Relaxed structures: Fm-3m LaS(100) on Pm-3m ZrIr3(100)

1 cell of LaS(100) on 1 of ZrIr3(100), with [01-1] along [010]; the film is strained by −4.9% and −4.9% in the plane and +1.2% along its normal. The learned potential PET-MAD placed the film on the substrate, for up to three pairs of terminations. DFT then relaxed up to 6 Å on each side of the interface, with the rest of the substrate held and the rest of the film rigid, and the same atoms of each slab alone.

The strained slab of Fm-3m LaS(100) alone (4 La and 4 S atoms), relaxed in r2SCAN+rVV10:
8
Lattice="3.9427 0 0 0 3.9427 0 0 0 22.4" pbc="T T F"
S 1.968 1.978 6.602
La 3.94 0.006 6.947
La 1.968 1.976 9.741
S 3.94 0.004 9.77
La 3.941 0 12.674
S 1.969 1.973 12.671
La 1.97 1.975 15.52
S 3.942 0.004 15.826

The interface (9 Ir, 4 La, 4 S and 3 Zr atoms), relaxed in r2SCAN+rVV10:
20
Lattice="3.9427 0 0 0 3.9427 0 0 0 35.84" pbc="T T F"
Ir 0.003 1.973 7.066
Ir 1.976 3.937 7.066
Zr 0.003 0.002 8.948
Ir 1.973 1.97 8.909
Ir 0.002 1.971 10.908
Ir 1.973 3.941 10.909
Ir 1.973 1.97 12.854
Zr 0.002 3.942 12.864
Ir 0.002 1.97 14.871
Ir 1.973 3.941 14.871
Ir 1.973 1.97 16.695
Zr 0.002 3.941 16.831
La 1.974 1.969 19.395
S 0.002 3.94 19.802
S 1.974 1.968 22.556
La 0.003 3.94 22.75
La 1.974 1.968 25.625
S 0.003 3.941 25.622
La 0.003 3.942 28.471
S 1.975 1.972 28.777
